Relaxed crystal structures

LaAu2In3 (C2/m), relaxed in r2SCAN:
{"group": "C2/m", "cell": {"a": 17.308, "b": 4.516, "c": 8.645, "beta": 120.75}, "sites": [["La", "4i", 0.1304, 0, 0.1502], ["Au", "4i", 0.2064, 0, 0.7097], ["Au", "4i", 0.4952, 0, 0.1542], ["In", "4i", 0.0191, 0, 0.6754], ["In", "4i", 0.3243, 0, 0.1154], ["In", "4i", 0.3422, 0, 0.5189]]}

La2Ir2In (C2/c), relaxed in r2SCAN:
{"group": "C2/c", "cell": {"a": 10.3, "b": 5.786, "c": 8.265, "beta": 104.47}, "sites": [["La", "8f", 0.1439, 0.1671, 0.1471], ["Ir", "8f", 0.1421, 0.3598, 0.4999], ["In", "4e", 0, 0.6548, 0.25]]}

La2Rh2In (C2/c), relaxed in r2SCAN:
{"group": "C2/c", "cell": {"a": 10.384, "b": 5.791, "c": 8.308, "beta": 109.1}, "sites": [["La", "8f", 0.1455, 0.1594, 0.1532], ["Rh", "8f", 0.1367, 0.3545, 0.5168], ["In", "4e", 0, 0.6484, 0.25]]}

La5In2 (Ibam), relaxed in r2SCAN:
{"group": "Ibam", "cell": {"a": 8.675, "b": 15.528, "c": 7.009}, "sites": [["La", "4a", 0, 0, 0.25], ["La", "8g", 0, 0.2394, 0.25], ["La", "8j", 0.1612, 0.417, 0], ["In", "8j", 0.2321, 0.626, 0]]}

Au12ZnIn3 (Pmm2), relaxed in r2SCAN:
{"group": "Pmm2", "cell": {"a": 4.692, "b": 11.904, "c": 5.149}, "sites": [["Au", "1a", 0, 0, 0], ["Au", "1b", 0, 0.5, 0.0173], ["Au", "2g", 0, 0.1189, 0.52], ["Au", "2g", 0, 0.373, 0.523], ["Au", "2h", 0.5, 0.1201, 0.189], ["Au", "2h", 0.5, 0.2414, 0.6928], ["Au", "2h", 0.5, 0.3714, 0.1905], ["Zn", "1c", 0.5, 0, 0.6773], ["In", "1d", 0.5, 0.5, 0.6847], ["In", "2g", 0, 0.2474, 0.0261]]}

La6Rh3Au (P21/m), relaxed in r2SCAN:
{"group": "P2_1/m", "cell": {"a": 12.057, "b": 4.201, "c": 12.535, "beta": 110.71}, "sites": [["La", "2e", 0.0473, 0.25, 0.3818], ["La", "2e", 0.2423, 0.25, 0.7813], ["La", "2e", 0.4037, 0.25, 0.5659], ["La", "2e", 0.4417, 0.25, 0.1049], ["La", "2e", 0.741, 0.25, 0.7354], ["La", "2e", 0.9055, 0.25, 0.0546], ["Rh", "2e", 0.0002, 0.25, 0.7898], ["Rh", "2e", 0.4203, 0.25, 0.3396], ["Rh", "2e", 0.6676, 0.25, 0.0512], ["Au", "2e", 0.8027, 0.25, 0.4318]]}

La6Rh3Au (Amm2), relaxed in r2SCAN:
{"group": "Amm2", "cell": {"a": 4.202, "b": 11.231, "c": 11.378}, "sites": [["La", "4d", 0, 0.2573, 0.25], ["La", "4e", 0.5, 0.1684, -0.0058], ["La", "2b", 0.5, 0, 0.3541], ["La", "2b", 0.5, 0, 0.6629], ["Rh", "4d", 0, 0.3554, -0.0092], ["Rh", "2a", 0, 0, 0.8504], ["Au", "2a", 0, 0, 0.131]]}

LaAg3Au (P21/m), relaxed in r2SCAN:
{"group": "P2_1/m", "cell": {"a": 5.74, "b": 5.743, "c": 6.535, "beta": 91.69}, "sites": [["La", "2e", 0.1638, 0.25, 0.1676], ["Ag", "2e", 0.9225, 0.25, 0.6094], ["Ag", "4f", 0.348, 0.0083, 0.6701], ["Au", "2e", 0.6583, 0.25, 0.9575]]}

La5In2 (C2/c), relaxed in r2SCAN:
{"group": "C2/c", "cell": {"a": 16.738, "b": 6.024, "c": 9.399, "beta": 97.7}, "sites": [["La", "8f", 0.1207, 0.2172, 0.4486], ["La", "8f", 0.224, 0.635, 0.3248], ["La", "4e", 0, 0.7787, 0.25], ["In", "8f", 0.0844, 0.2957, 0.0969]]}

La5Ga2 (C2/c), no spin, relaxed in r2SCAN:
{"group": "C2/c", "cell": {"a": 16.633, "b": 6.03, "c": 8.762, "beta": 97.21}, "sites": [["La", "8f", 0.0975, 0.1765, 0.436], ["La", "8f", 0.2283, 0.5458, 0.3445], ["La", "4e", 0, 0.691, 0.25], ["Ga", "8f", 0.0998, 0.3138, 0.0916]]}
